Relaxed crystal structures

Ga2Si2O7 (P-1), no spin, relaxed in r2SCAN:
{"group": "P-1", "cell": {"a": 4.969, "b": 5.538, "c": 4.746, "alpha": 102.62, "beta": 103.85, "gamma": 98.51}, "sites": [["Ga", "2i", 0.6326, 0.2761, 1.0398], ["Si", "2i", 0.201, 0.2066, 0.4084], ["O", "1b", 0, 0, 0.5], ["O", "2i", 0.4188, 0.3904, 0.7268], ["O", "2i", 0.0121, 0.3512, 0.2086], ["O", "2i", 0.4009, 0.0761, 0.2137]]}
